Relaxed structures from a DFT study of a Si vacancy near the interface of pseudomorphic Si0.75Ge0.25 on Si(001)

They can include metastable forms and reference structures, such as a clean host or a free molecule. Learned potentials proposed many of the starting structures, and made any amorphous part.

A periodic cell (Ge30Si209, charge -1, net moment 1 μB), relaxed in HSE06:
239
Lattice="12.174 0 0 0 12.174 0 0 0 32.9198" pbc="T T T"
Si 7.918 0.599 0.692
Si 11.563 1.854 0.697
Si 3.039 3.031 0.715
Si 6.683 4.29 0.694
Ge 10.343 5.477 0.721
Si 1.828 6.681 0.709
Si 5.473 7.926 0.708
Ge 9.122 9.136 0.711
Ge 0.629 10.309 0.692
Si 4.274 11.568 0.715
Ge 0.009 0.024 2.096
Si 3.661 1.214 2.085
Ge 7.315 2.445 2.089
Si 10.97 3.632 2.112
Si 2.408 4.851 2.066
Si 6.114 6.112 2.063
Si 9.749 7.316 2.126
Si 1.227 8.475 2.107
Si 4.864 9.741 2.085
Si 8.478 10.976 2.091
Ge 4.255 5.497 3.443
Si 1.864 0.611 3.472
Si 5.474 1.791 3.466
Si 9.168 3.03 3.491
Si 0.602 4.281 3.466
Si 7.918 6.712 3.454
Si 11.575 7.906 3.483
Si 3.041 9.136 3.451
Si 6.682 10.342 3.463
Ge 10.304 11.568 3.516
Si 3.618 7.333 4.832
Si 7.3 8.513 4.814
Si 2.464 10.962 4.815
Si 6.104 12.164 4.835
Si 9.716 1.247 4.916
Ge 1.208 2.438 4.876
Ge 4.876 3.622 4.883
Ge 8.548 4.879 4.876
Si 12.169 6.09 4.855
Si 10.976 9.713 4.859
Si 7.881 0.639 6.246
Si 1.814 6.721 6.196
Ge 5.477 7.873 6.225
Ge 9.138 9.078 6.242
Ge 0.63 10.385 6.249
Si 4.274 11.579 6.168
Si 11.532 1.834 6.29
Si 3.032 3.05 6.287
Si 6.716 4.246 6.277
Si 10.402 5.464 6.284
Si 3.68 1.182 7.564
Si 7.3 2.44 7.648
Si 2.411 4.921 7.569
Si 6.062 6.028 7.646
Si 1.211 8.508 7.604
Ge 4.883 9.779 7.62
Si 0.028 0.061 7.674
Si 10.981 3.649 7.682
Si 9.719 7.234 7.659
Ge 8.55 10.989 7.654
Si 1.898 0.67 8.994
Si 5.433 1.857 8.971
Si 9.129 3.03 9.025
Si 0.682 4.258 9.013
Si 4.21 5.412 8.981
Si 7.876 6.628 9
Ge 11.565 7.899 9.036
Ge 3.008 9.143 9.038
Si 6.706 10.371 9.033
Si 10.412 11.596 9.054
Si 1.778 2.617 10.348
Si 4.39 3.485 10.341
Ge 6.137 0.068 10.401
Si 9.894 1.272 10.404
Si 8.32 4.782 10.383
Si 0.008 6.032 10.411
Ge 3.611 7.225 10.427
Ge 7.293 8.498 10.395
Si 10.975 9.766 10.432
Si 2.42 11.025 10.392
Ge 11.905 1.89 11.719
Si 6.386 4.164 11.727
Ge 10.238 5.459 11.729
Si 8.029 0.676 11.785
Si 5.454 7.882 11.804
Si 9.137 9.162 11.782
Si 0.65 10.33 11.779
Ge 4.198 11.752 11.833
Si 1.817 6.515 11.862
Si 3.497 1.556 13.102
Si 7.265 2.461 13.12
Si 2.521 4.582 13.113
Si 9.68 7.321 13.132
Si 1.261 8.463 13.111
Si 8.54 10.989 13.147
Ge 11.001 3.65 13.176
Si 6.019 6.036 13.152
Ge 4.853 9.773 13.169
Si 0.081 12.154 13.16
Si 1.886 0.595 14.525
Ge 5.422 1.821 14.524
Si 9.084 3.075 14.495
Si 0.687 4.27 14.53
Si 4.202 5.448 14.531
Si 7.871 6.679 14.497
Ge 11.554 7.935 14.495
Si 6.727 10.368 14.538
Si 10.38 11.58 14.488
Si 3.015 9.103 14.552
Ge 9.702 1.227 15.89
Ge 1.211 2.411 15.93
Si 4.88 3.684 15.932
Si 8.515 4.885 15.888
Ge 0.024 6.074 15.932
Si 3.649 7.287 15.903
Si 7.301 8.515 15.876
Si 10.95 9.78 15.896
Si 2.435 10.943 15.901
Si 6.068 12.151 15.919
Si 9.126 9.131 17.247
Si 7.869 0.593 17.292
Si 11.537 1.83 17.314
Si 3.072 3.053 17.299
Si 6.706 4.275 17.276
Si 10.321 5.468 17.285
Si 1.861 6.711 17.313
Si 5.479 7.916 17.254
Si 0.604 10.36 17.267
Si 4.249 11.544 17.277
Si 3.657 1.21 18.639
Si 7.298 2.439 18.639
Si 6.093 6.1 18.634
Si 9.734 7.312 18.628
Si 1.217 8.539 18.643
Si 4.868 9.729 18.638
Si 8.51 10.943 18.635
Si 12.161 12.17 18.647
Si 10.937 3.657 18.658
Si 2.443 4.87 18.658
Si 1.823 0.611 19.997
Si 5.477 1.825 20.005
Si 9.117 3.04 20.013
Si 0.603 4.266 20.004
Si 4.271 5.484 20.006
Si 7.912 6.708 20
Si 11.562 7.915 19.995
Si 3.042 9.136 20.006
Si 6.69 10.34 20.003
Si 10.336 11.554 20.002
Si 9.733 1.21 21.364
Si 1.213 2.436 21.36
Si 4.87 3.654 21.365
Si 8.514 4.875 21.362
Si 12.17 6.091 21.363
Si 3.65 7.308 21.365
Si 7.301 8.523 21.371
Si 10.951 9.734 21.365
Si 2.435 10.963 21.364
Si 6.089 12.172 21.362
Si 7.911 0.604 22.728
Si 11.562 1.824 22.721
Si 3.04 3.047 22.721
Si 6.694 4.263 22.727
Si 10.344 5.479 22.722
Si 1.823 6.698 22.724
Si 5.474 7.915 22.729
Si 9.128 9.129 22.73
Si 0.606 10.348 22.722
Si 4.261 11.57 22.724
Si 12.171 0 24.085
Si 3.65 1.222 24.083
Si 7.304 2.434 24.085
Si 10.954 3.651 24.083
Si 2.431 4.871 24.084
Si 6.083 6.088 24.088
Si 9.737 7.302 24.088
Si 1.215 8.524 24.085
Si 4.868 9.743 24.086
Si 8.521 10.956 24.091
Si 1.824 0.612 25.444
Si 5.476 1.827 25.445
Si 9.129 3.042 25.446
Si 0.606 4.262 25.445
Si 4.257 5.478 25.445
Si 7.912 6.693 25.448
Si 11.563 7.913 25.447
Si 3.041 9.134 25.445
Si 6.693 10.348 25.449
Si 10.348 11.567 25.45
Si 6.083 0.001 26.808
Si 9.739 1.219 26.812
Si 1.217 2.438 26.808
Si 4.868 3.652 26.806
Si 8.518 4.866 26.808
Si 12.172 6.087 26.809
Si 3.65 7.306 26.803
Si 7.305 8.521 26.808
Si 10.957 9.74 26.809
Si 2.434 10.961 26.806
Si 7.908 0.61 28.169
Si 11.567 1.83 28.172
Si 3.045 3.046 28.169
Si 6.691 4.258 28.169
Si 10.344 5.473 28.168
Si 1.827 6.698 28.167
Si 5.477 7.91 28.163
Si 9.13 9.133 28.169
Si 0.611 10.349 28.167
Si 4.258 11.568 28.17
Si 0.006 0.002 29.528
Si 3.652 1.222 29.534
Si 7.299 2.433 29.533
Si 10.956 3.653 29.538
Si 2.437 4.873 29.529
Si 6.078 6.084 29.527
Si 9.734 7.3 29.524
Si 1.223 8.524 29.528
Si 4.872 9.736 29.521
Si 8.52 10.961 29.53
Si 1.829 0.61 30.895
Si 5.475 1.83 30.903
Si 9.124 3.04 30.894
Si 0.616 4.263 30.892
Si 4.256 5.48 30.9
Si 7.902 6.697 30.882
Si 11.565 7.906 30.875
Si 3.055 9.125 30.89
Si 6.69 10.351 30.887
Si 10.352 11.574 30.884
Si 8.495 4.868 32.239
Si 0.018 6.096 32.246
Si 7.274 8.516 32.239
Si 10.955 9.735 32.216
Si 2.476 10.961 32.242
Si 6.09 0 32.259
Si 9.744 1.218 32.261
Si 1.221 2.437 32.258
Si 4.857 3.655 32.268
Si 3.651 7.304 32.269

A periodic cell (Ge30Si209, charge -2), relaxed in HSE06:
239
Lattice="12.174 0 0 0 12.174 0 0 0 32.9198" pbc="T T T"
Si 7.918 0.573 0.71
Si 11.569 1.832 0.708
Si 3.042 3.007 0.727
Si 6.683 4.265 0.705
Ge 10.35 5.451 0.731
Si 1.837 6.66 0.724
Si 5.479 7.9 0.728
Ge 9.129 9.112 0.735
Ge 0.639 10.282 0.711
Si 4.276 11.538 0.737
Ge 0.02 0.001 2.109
Si 3.664 1.189 2.102
Ge 7.312 2.42 2.106
Si 10.976 3.607 2.127
Si 2.412 4.824 2.08
Si 6.118 6.081 2.083
Si 9.762 7.282 2.146
Si 1.242 8.447 2.134
Si 4.862 9.707 2.116
Si 8.472 10.949 2.118
Si 1.873 0.579 3.495
Si 5.473 1.762 3.49
Si 9.17 3.003 3.502
Si 0.612 4.241 3.485
Ge 4.256 5.461 3.466
Si 7.929 6.674 3.472
Si 11.597 7.852 3.507
Si 3.049 9.095 3.503
Si 6.674 10.306 3.502
Ge 10.314 11.537 3.524
Si 7.294 8.46 4.841
Si 9.725 1.217 4.918
Ge 1.221 2.403 4.905
Ge 4.874 3.59 4.913
Ge 8.561 4.846 4.903
Si 0.024 6.034 4.899
Si 3.616 7.272 4.887
Si 10.983 9.669 4.851
Si 2.475 10.939 4.855
Si 6.09 12.138 4.871
Si 7.895 0.607 6.247
Ge 9.151 9.033 6.234
Si 4.266 11.577 6.241
Si 11.537 1.793 6.301
Si 3.041 3.003 6.334
Si 6.719 4.22 6.294
Si 10.425 5.407 6.32
Si 1.839 6.614 6.284
Ge 5.479 7.807 6.276
Ge 0.626 10.324 6.254
Si 7.315 2.41 7.638
Si 1.217 8.447 7.613
Ge 4.881 9.735 7.638
Ge 8.546 10.937 7.637
Si 3.669 1.182 7.673
Si 11.024 3.593 7.731
Si 2.451 4.81 7.711
Si 6.057 5.956 7.721
Si 9.738 7.202 7.661
Si 0.002 12.169 7.662
Si 1.821 0.579 9.019
Si 5.504 1.84 9.015
Si 9.133 3.004 9.018
Si 7.908 6.612 9.006
Ge 3.009 9.07 9.044
Si 6.715 10.328 9.025
Si 10.381 11.543 9.048
Si 0.705 4.129 9.149
Si 4.265 5.273 9.146
Ge 11.579 7.853 9.052
Si 9.715 1.186 10.384
Si 8.487 4.816 10.382
Si 0.071 5.999 10.435
Ge 7.311 8.479 10.396
Si 10.969 9.727 10.436
Si 2.403 10.945 10.383
Ge 6.095 12.168 10.389
Ge 3.667 7.186 10.452
Si 1.425 2.307 10.572
Si 4.782 3.421 10.614
Ge 11.588 1.742 11.738
Si 7.92 0.652 11.797
Si 6.673 4.256 11.765
Ge 10.33 5.476 11.759
Si 5.465 7.953 11.821
Si 9.133 9.16 11.791
Si 0.633 10.296 11.782
Ge 4.091 11.935 11.77
Si 1.871 6.486 11.866
Si 3.231 2.252 12.345
Si 9.697 7.332 13.144
Si 1.273 8.44 13.117
Ge 4.812 9.905 13.122
Si 8.511 10.991 13.148
Si 7.303 2.481 13.167
Ge 10.99 3.625 13.193
Si 2.546 4.576 13.191
Si 6.068 6.098 13.16
Si 0.02 12.11 13.181
Si 1.924 0.817 14.248
Ge 5.239 1.93 14.291
Si 9.097 3.089 14.533
Si 0.668 4.271 14.549
Si 4.25 5.495 14.543
Si 7.887 6.729 14.521
Ge 11.557 7.962 14.503
Si 3.011 9.182 14.523
Si 6.683 10.432 14.525
Si 10.34 11.567 14.507
Si 2.432 11.123 15.733
Si 6.009 0.121 15.797
Ge 9.712 1.239 15.905
Ge 1.216 2.407 15.904
Si 4.904 3.696 15.902
Si 8.508 4.912 15.9
Ge 0.015 6.097 15.924
Si 3.655 7.355 15.872
Si 7.289 8.578 15.868
Si 10.944 9.799 15.908
Si 7.821 0.64 17.236
Si 5.476 7.957 17.243
Si 9.114 9.166 17.25
Si 0.64 10.452 17.182
Si 4.234 11.618 17.187
Si 11.548 1.85 17.31
Si 3.078 3.089 17.261
Si 6.695 4.306 17.276
Si 10.318 5.496 17.285
Si 1.868 6.75 17.282
Si 12.167 0.022 18.633
Si 3.655 1.247 18.606
Si 7.295 2.468 18.627
Si 10.939 3.68 18.649
Si 2.446 4.902 18.628
Si 6.087 6.135 18.624
Si 9.726 7.343 18.622
Si 1.228 8.607 18.579
Si 4.85 9.796 18.581
Si 8.483 10.995 18.602
Si 1.829 0.64 19.979
Si 5.471 1.85 19.986
Si 9.117 3.062 20.001
Si 0.609 4.298 19.985
Si 4.266 5.512 19.991
Si 7.907 6.734 19.995
Si 11.574 7.964 19.953
Si 3.043 9.177 19.968
Si 6.672 10.377 19.972
Si 10.325 11.586 19.971
Si 6.083 0.025 21.349
Si 1.215 2.463 21.345
Si 4.867 3.678 21.35
Si 0 6.132 21.331
Si 3.646 7.343 21.339
Si 7.29 8.557 21.35
Si 10.943 9.765 21.34
Si 2.434 10.99 21.347
Si 9.735 1.233 21.352
Si 8.511 4.897 21.352
Si 7.911 0.621 22.715
Si 11.565 1.844 22.709
Si 3.041 3.066 22.711
Si 6.692 4.279 22.717
Si 10.349 5.505 22.7
Si 1.823 6.725 22.705
Si 5.47 7.936 22.713
Si 9.123 9.151 22.711
Si 0.602 10.371 22.703
Si 4.259 11.587 22.714
Si 12.172 0.018 24.075
Si 3.65 1.237 24.076
Si 7.304 2.448 24.076
Si 10.956 3.673 24.068
Si 2.43 4.892 24.07
Si 6.08 6.105 24.076
Si 9.733 7.32 24.073
Si 1.211 8.544 24.072
Si 4.866 9.758 24.078
Si 8.521 10.971 24.082
Si 1.825 0.62 25.44
Si 5.479 1.834 25.44
Si 9.133 3.053 25.437
Si 0.608 4.274 25.437
Si 4.257 5.489 25.438
Si 7.911 6.702 25.439
Si 11.561 7.924 25.438
Si 3.039 9.143 25.438
Si 6.695 10.355 25.443
Si 10.35 11.576 25.444
Si 6.085 0.005 26.806
Si 9.741 1.227 26.808
Si 1.217 2.445 26.804
Si 4.868 3.658 26.802
Si 8.518 4.872 26.804
Si 12.17 6.095 26.804
Si 3.648 7.313 26.8
Si 7.306 8.525 26.804
Si 10.957 9.746 26.806
Si 2.434 10.966 26.805
Si 7.912 0.607 28.169
Si 11.57 1.829 28.173
Si 3.047 3.043 28.169
Si 6.693 4.255 28.169
Si 10.345 5.472 28.168
Si 1.827 6.697 28.166
Si 5.479 7.908 28.162
Si 9.132 9.13 28.171
Si 0.613 10.348 28.169
Si 4.261 11.565 28.172
Si 3.654 1.216 29.538
Si 7.299 2.426 29.537
Si 10.956 3.649 29.543
Si 2.438 4.869 29.53
Si 6.08 6.079 29.53
Si 9.735 7.296 29.529
Si 1.224 8.52 29.534
Si 4.875 9.73 29.527
Si 8.523 10.955 29.537
Si 0.007 12.171 29.533
Si 1.833 0.596 30.903
Si 5.477 1.813 30.912
Si 9.126 3.025 30.901
Si 0.62 4.253 30.898
Si 4.259 5.467 30.905
Si 7.905 6.684 30.891
Si 11.567 7.896 30.885
Si 3.06 9.112 30.898
Si 6.696 10.336 30.898
Si 10.356 11.561 30.895
Si 8.497 4.851 32.249
Si 10.959 9.72 32.234
Si 9.744 1.2 32.274
Si 1.223 2.423 32.266
Si 4.858 3.639 32.275
Si 0.024 6.083 32.257
Si 3.657 7.288 32.281
Si 7.28 8.499 32.256
Si 2.48 10.943 32.254
Si 6.089 12.153 32.274

A periodic cell (Ge30Si209, charge -2), relaxed in HSE06:
239
Lattice="12.174 0 0 0 12.174 0 0 0 32.9198" pbc="T T T"
Si 7.936 0.61 0.707
Si 11.582 1.862 0.707
Si 3.056 3.038 0.727
Si 6.704 4.295 0.713
Ge 10.366 5.489 0.743
Si 1.847 6.688 0.727
Si 5.492 7.93 0.731
Ge 9.14 9.147 0.734
Ge 0.646 10.315 0.708
Si 4.287 11.574 0.728
Ge 0.039 0.037 2.111
Si 3.684 1.224 2.102
Ge 7.345 2.454 2.117
Si 10.999 3.64 2.129
Si 2.433 4.856 2.084
Si 6.144 6.117 2.089
Si 1.252 8.485 2.129
Si 4.88 9.751 2.104
Si 8.504 10.996 2.114
Si 9.783 7.332 2.155
Si 1.891 0.626 3.496
Si 5.497 1.805 3.488
Si 9.208 3.036 3.521
Si 0.632 4.282 3.489
Ge 4.281 5.5 3.467
Si 7.958 6.713 3.482
Si 11.611 7.925 3.523
Si 3.061 9.148 3.482
Si 6.699 10.365 3.477
Ge 10.341 11.588 3.539
Si 7.331 8.535 4.812
Si 2.493 10.985 4.849
Si 6.125 0.01 4.864
Ge 1.246 2.449 4.915
Ge 4.9 3.629 4.918
Ge 8.607 4.882 4.918
Si 0.03 6.089 4.881
Si 3.638 7.335 4.857
Si 11.031 9.752 4.896
Si 9.782 1.264 4.957
Si 7.928 0.651 6.249
Si 1.845 6.699 6.233
Ge 5.51 7.897 6.221
Ge 9.17 9.099 6.235
Si 4.289 11.625 6.214
Si 3.062 3.062 6.339
Si 6.756 4.254 6.295
Si 10.473 5.441 6.346
Ge 0.673 10.452 6.321
Si 11.595 1.853 6.365
Si 2.424 4.908 7.649
Si 6.102 6.059 7.637
Si 9.748 7.252 7.641
Si 1.227 8.511 7.595
Ge 4.906 9.797 7.621
Si 3.688 1.21 7.652
Si 7.376 2.447 7.656
Ge 8.601 11.005 7.658
Si 0.147 0.144 7.813
Si 11.129 3.662 7.803
Si 5.513 1.875 8.969
Si 9.204 3.037 9.037
Si 4.276 5.427 8.973
Si 7.917 6.643 8.984
Ge 11.566 7.931 9.02
Ge 3.021 9.135 9.017
Si 6.743 10.376 9.021
Si 10.449 11.633 9.073
Si 1.982 0.85 9.246
Si 0.846 4.176 9.248
Si 4.579 3.54 10.34
Ge 6.153 0.055 10.391
Si 9.905 1.281 10.447
Si 8.4 4.809 10.363
Si 0.008 6.066 10.371
Ge 3.626 7.231 10.409
Ge 7.309 8.497 10.381
Si 10.971 9.781 10.428
Si 2.409 11.001 10.361
Si 2.237 2.766 11.071
Ge 11.918 1.904 11.736
Si 6.502 4.186 11.685
Ge 10.274 5.474 11.725
Si 8.025 0.66 11.781
Si 1.759 6.652 11.81
Si 5.472 7.847 11.782
Si 9.135 9.162 11.777
Si 0.628 10.368 11.775
Ge 4.231 11.575 11.778
Si 3.379 1.324 12.903
Si 2.311 4.654 12.912
Si 7.239 2.446 13.091
Si 6.018 6.003 13.12
Si 9.658 7.314 13.122
Si 1.216 8.526 13.112
Si 8.507 10.971 13.145
Ge 10.905 3.613 13.169
Ge 4.86 9.687 13.173
Si 12.147 12.149 13.162
Ge 5.301 1.823 14.371
Si 4.116 5.377 14.379
Si 1.813 0.541 14.479
Si 9.013 3.068 14.505
Si 0.602 4.263 14.476
Si 7.842 6.673 14.486
Ge 11.519 7.935 14.491
Si 2.989 9.087 14.541
Si 6.7 10.348 14.533
Si 10.324 11.542 14.505
Si 4.802 3.659 15.839
Si 3.6 7.219 15.822
Si 5.992 12.171 15.836
Ge 9.662 1.217 15.877
Ge 1.189 2.403 15.861
Si 8.463 4.879 15.884
Ge 12.162 6.059 15.907
Si 7.272 8.5 15.872
Si 10.905 9.757 15.909
Si 2.403 10.928 15.885
Si 7.802 0.591 17.241
Si 6.629 4.257 17.221
Si 5.424 7.875 17.202
Si 4.217 11.54 17.246
Si 11.518 1.821 17.273
Si 3.03 3.038 17.256
Si 10.285 5.455 17.266
Si 1.831 6.688 17.28
Si 9.086 9.108 17.254
Si 0.573 10.345 17.253
Si 3.625 1.204 18.611
Si 7.247 2.433 18.6
Si 10.912 3.642 18.631
Si 2.412 4.852 18.631
Si 6.043 6.077 18.602
Si 9.704 7.29 18.623
Si 1.194 8.52 18.619
Si 4.831 9.705 18.592
Si 8.458 10.943 18.602
Si 12.134 12.166 18.622
Si 1.795 0.604 19.977
Si 5.442 1.816 19.983
Si 9.081 3.028 19.976
Si 0.575 4.254 19.984
Si 4.234 5.47 19.989
Si 7.872 6.683 19.976
Si 11.539 7.901 19.977
Si 3.016 9.126 19.983
Si 6.65 10.32 19.973
Si 10.298 11.553 19.967
Si 9.703 1.205 21.339
Si 1.19 2.429 21.345
Si 8.488 4.859 21.341
Si 12.15 6.081 21.348
Si 3.627 7.3 21.348
Si 7.274 8.508 21.346
Si 10.924 9.732 21.336
Si 2.412 10.956 21.344
Si 6.059 12.158 21.337
Si 4.845 3.644 21.351
Si 7.886 0.593 22.707
Si 11.536 1.818 22.703
Si 3.018 3.04 22.711
Si 6.672 4.251 22.714
Si 10.321 5.47 22.704
Si 1.803 6.692 22.712
Si 5.453 7.906 22.715
Si 9.106 9.12 22.707
Si 0.581 10.344 22.701
Si 4.238 11.562 22.71
Si 3.635 1.216 24.075
Si 7.288 2.424 24.073
Si 10.938 3.646 24.071
Si 2.418 4.868 24.076
Si 6.071 6.081 24.077
Si 9.723 7.297 24.073
Si 1.198 8.523 24.072
Si 4.853 9.737 24.075
Si 8.506 10.948 24.075
Si 12.155 12.171 24.071
Si 1.81 0.608 25.437
Si 5.464 1.822 25.439
Si 9.116 3.035 25.438
Si 0.593 4.259 25.438
Si 4.247 5.475 25.44
Si 7.901 6.69 25.439
Si 11.55 7.91 25.438
Si 3.028 9.131 25.437
Si 6.682 10.343 25.441
Si 10.334 11.561 25.44
Si 9.734 1.216 26.807
Si 1.211 2.437 26.804
Si 4.864 3.651 26.803
Si 8.514 4.864 26.803
Si 12.167 6.087 26.805
Si 3.645 7.306 26.8
Si 7.301 8.519 26.803
Si 10.951 9.738 26.805
Si 2.429 10.96 26.802
Si 6.08 12.173 26.805
Si 7.907 0.61 28.17
Si 11.564 1.829 28.171
Si 3.042 3.045 28.169
Si 6.69 4.259 28.171
Si 10.342 5.474 28.168
Si 1.825 6.698 28.167
Si 5.476 7.91 28.163
Si 9.127 9.132 28.17
Si 0.608 10.348 28.167
Si 4.256 11.567 28.171
Si 0.01 0.004 29.53
Si 3.659 1.224 29.538
Si 7.305 2.437 29.538
Si 10.962 3.656 29.541
Si 2.443 4.876 29.532
Si 6.085 6.088 29.533
Si 9.739 7.303 29.529
Si 1.228 8.526 29.533
Si 4.878 9.738 29.527
Si 8.525 10.962 29.535
Si 1.836 0.612 30.9
Si 5.484 1.833 30.911
Si 9.133 3.047 30.903
Si 0.624 4.268 30.898
Si 4.266 5.483 30.909
Si 7.911 6.702 30.894
Si 11.572 7.91 30.884
Si 3.064 9.126 30.899
Si 6.699 10.354 30.898
Si 10.359 11.578 30.892
Si 10.969 9.741 32.23
Si 6.104 0.006 32.273
Si 9.759 1.226 32.27
Si 1.237 2.443 32.265
Si 4.876 3.661 32.281
Si 8.514 4.877 32.256
Si 0.036 6.103 32.258
Si 3.668 7.309 32.285
Si 7.29 8.524 32.257
Si 2.489 10.965 32.251

A periodic cell (Ge30Si209), relaxed in HSE06:
239
Lattice="12.174 0 0 0 12.174 0 0 0 32.9198" pbc="T T T"
Si 7.909 0.592 0.674
Si 11.554 1.855 0.687
Si 3.031 3.031 0.706
Si 6.669 4.295 0.677
Ge 10.332 5.479 0.712
Si 1.822 6.685 0.704
Si 5.466 7.931 0.698
Ge 9.107 9.131 0.706
Ge 0.622 10.306 0.685
Si 4.266 11.561 0.712
Si 6.111 6.121 2.047
Ge 12.172 0.023 2.083
Si 3.653 1.212 2.073
Ge 7.302 2.444 2.054
Si 10.96 3.636 2.1
Si 2.404 4.852 2.055
Si 9.74 7.314 2.124
Si 1.223 8.478 2.106
Si 4.852 9.735 2.09
Si 8.447 10.969 2.082
Si 5.475 1.789 3.441
Ge 4.255 5.509 3.424
Si 1.855 0.607 3.457
Si 9.142 3.035 3.457
Si 0.598 4.281 3.45
Si 7.905 6.718 3.452
Si 11.572 7.902 3.476
Si 3.034 9.128 3.466
Si 6.657 10.348 3.479
Ge 10.281 11.558 3.484
Si 6.067 0.008 4.849
Ge 4.904 3.634 4.837
Si 0.002 6.085 4.85
Si 3.606 7.314 4.848
Si 7.287 8.517 4.823
Si 10.96 9.715 4.835
Si 2.457 10.969 4.816
Si 9.669 1.238 4.857
Ge 1.201 2.435 4.855
Ge 8.536 4.876 4.861
Si 7.864 0.644 6.236
Si 11.482 1.808 6.205
Si 3.065 3.07 6.218
Si 1.81 6.683 6.229
Ge 5.459 7.885 6.237
Ge 9.14 9.077 6.235
Ge 0.617 10.37 6.223
Si 4.229 11.63 6.205
Si 6.712 4.252 6.277
Si 10.399 5.455 6.253
Si 12.17 0.067 7.61
Si 3.617 1.271 7.598
Si 10.97 3.608 7.609
Si 2.413 4.841 7.59
Si 9.724 7.216 7.635
Si 1.202 8.501 7.594
Ge 4.865 9.817 7.615
Ge 8.553 10.995 7.639
Si 7.293 2.44 7.651
Si 6.05 6.034 7.651
Si 1.676 1.063 8.935
Si 0.743 3.841 8.935
Si 5.424 1.885 8.989
Si 9.159 2.999 9.005
Si 4.192 5.455 8.998
Si 7.889 6.623 8.984
Ge 11.6 7.767 9.02
Ge 2.944 9.298 9.017
Si 6.712 10.377 9.014
Si 10.433 11.561 9.034
Si 0.08 5.79 10.343
Si 2.303 11.276 10.334
Ge 6.178 0.083 10.382
Si 9.987 1.266 10.4
Si 4.604 3.593 10.414
Si 8.415 4.789 10.356
Ge 3.596 7.334 10.395
Ge 7.31 8.501 10.373
Si 11.001 9.699 10.401
Si 6.548 4.207 11.737
Ge 10.302 5.441 11.716
Ge 4.224 11.643 11.745
Si 8.087 0.676 11.775
Ge 12.02 1.929 11.786
Si 2.663 2.934 11.825
Si 1.771 6.622 11.776
Si 5.47 7.875 11.778
Si 9.155 9.153 11.763
Si 0.631 10.389 11.752
Si 7.316 2.453 13.112
Si 6.061 6.049 13.138
Si 9.705 7.314 13.106
Si 1.233 8.522 13.079
Si 8.551 10.979 13.134
Si 3.572 1.246 13.184
Ge 10.977 3.641 13.202
Si 2.401 4.846 13.178
Ge 4.857 9.731 13.15
Si 0.041 12.149 13.189
Ge 5.474 1.833 14.525
Si 9.082 3.066 14.536
Si 4.25 5.454 14.525
Si 7.898 6.689 14.49
Ge 11.549 7.958 14.487
Si 3.009 9.088 14.53
Si 6.727 10.367 14.515
Si 10.353 11.576 14.516
Si 1.837 0.529 14.578
Si 0.619 4.293 14.581
Ge 9.7 1.221 15.917
Ge 1.222 2.414 15.927
Si 4.873 3.677 15.928
Si 8.509 4.894 15.895
Si 3.648 7.284 15.893
Si 7.307 8.521 15.866
Si 10.941 9.778 15.911
Si 2.433 10.897 15.93
Si 6.074 12.14 15.913
Ge 0.004 6.112 15.959
Si 5.482 7.913 17.242
Si 7.862 0.588 17.305
Si 11.546 1.828 17.319
Si 3.073 3.047 17.304
Si 6.7 4.276 17.276
Si 10.307 5.478 17.299
Si 1.865 6.711 17.317
Si 9.118 9.13 17.256
Si 0.594 10.342 17.286
Si 4.255 11.535 17.277
Si 3.658 1.201 18.64
Si 7.289 2.439 18.641
Si 6.082 6.099 18.632
Si 9.721 7.314 18.642
Si 4.871 9.721 18.637
Si 8.505 10.939 18.644
Si 10.936 3.658 18.658
Si 2.44 4.867 18.659
Si 1.216 8.529 18.658
Si 12.164 12.167 18.653
Si 1.824 0.607 20.001
Si 5.472 1.822 20.008
Si 9.114 3.038 20.01
Si 0.6 4.264 20.006
Si 4.265 5.482 20.008
Si 7.9 6.704 20.005
Si 11.556 7.908 20.002
Si 3.044 9.134 20.009
Si 6.687 10.334 20.009
Si 10.334 11.554 20.003
Si 9.728 1.209 21.364
Si 1.21 2.433 21.36
Si 4.864 3.651 21.366
Si 8.508 4.87 21.362
Si 12.165 6.086 21.367
Si 3.646 7.305 21.368
Si 7.294 8.518 21.377
Si 10.948 9.733 21.366
Si 2.434 10.96 21.367
Si 6.084 12.168 21.363
Si 7.906 0.601 22.727
Si 11.557 1.822 22.72
Si 3.034 3.045 22.722
Si 6.688 4.258 22.727
Si 10.337 5.475 22.723
Si 1.818 6.696 22.725
Si 5.468 7.911 22.732
Si 9.124 9.126 22.73
Si 0.602 10.347 22.721
Si 4.257 11.568 22.727
Si 3.645 1.22 24.083
Si 7.298 2.43 24.084
Si 10.948 3.648 24.082
Si 2.425 4.869 24.084
Si 6.078 6.083 24.088
Si 9.732 7.299 24.087
Si 1.209 8.522 24.084
Si 4.862 9.74 24.087
Si 8.516 10.953 24.09
Si 12.166 12.172 24.083
Si 1.818 0.61 25.442
Si 5.47 1.825 25.443
Si 9.123 3.038 25.444
Si 0.599 4.26 25.443
Si 4.251 5.475 25.444
Si 7.906 6.69 25.446
Si 11.557 7.911 25.445
Si 3.035 9.132 25.444
Si 6.688 10.345 25.447
Si 10.342 11.565 25.447
Si 9.733 1.217 26.809
Si 1.21 2.436 26.805
Si 4.861 3.649 26.803
Si 8.512 4.862 26.806
Si 12.164 6.085 26.806
Si 3.642 7.304 26.8
Si 7.299 8.518 26.804
Si 10.95 9.738 26.806
Si 2.427 10.959 26.802
Si 6.077 12.172 26.805
Si 7.902 0.608 28.164
Si 11.56 1.828 28.169
Si 3.036 3.044 28.165
Si 6.684 4.255 28.165
Si 10.337 5.471 28.164
Si 1.818 6.697 28.162
Si 5.47 7.908 28.157
Si 9.123 9.131 28.164
Si 0.605 10.348 28.163
Si 4.251 11.567 28.166
Si 0 0 29.523
Si 3.644 1.22 29.529
Si 7.291 2.43 29.528
Si 10.949 3.652 29.534
Si 2.427 4.873 29.523
Si 6.069 6.082 29.52
Si 9.726 7.299 29.518
Si 1.214 8.524 29.524
Si 4.864 9.734 29.515
Si 8.515 10.959 29.524
Si 1.822 0.609 30.891
Si 5.466 1.827 30.897
Si 9.116 3.037 30.887
Si 0.607 4.264 30.888
Si 4.245 5.481 30.891
Si 7.893 6.695 30.872
Si 11.555 7.907 30.871
Si 3.047 9.124 30.883
Si 6.683 10.349 30.877
Si 10.346 11.571 30.878
Si 8.486 4.868 32.229
Si 0.011 6.099 32.242
Si 7.266 8.514 32.228
Si 10.944 9.733 32.215
Si 2.469 10.958 32.236
Si 6.078 12.168 32.25
Si 9.737 1.214 32.251
Si 1.212 2.437 32.251
Si 4.846 3.656 32.255
Si 3.643 7.305 32.262
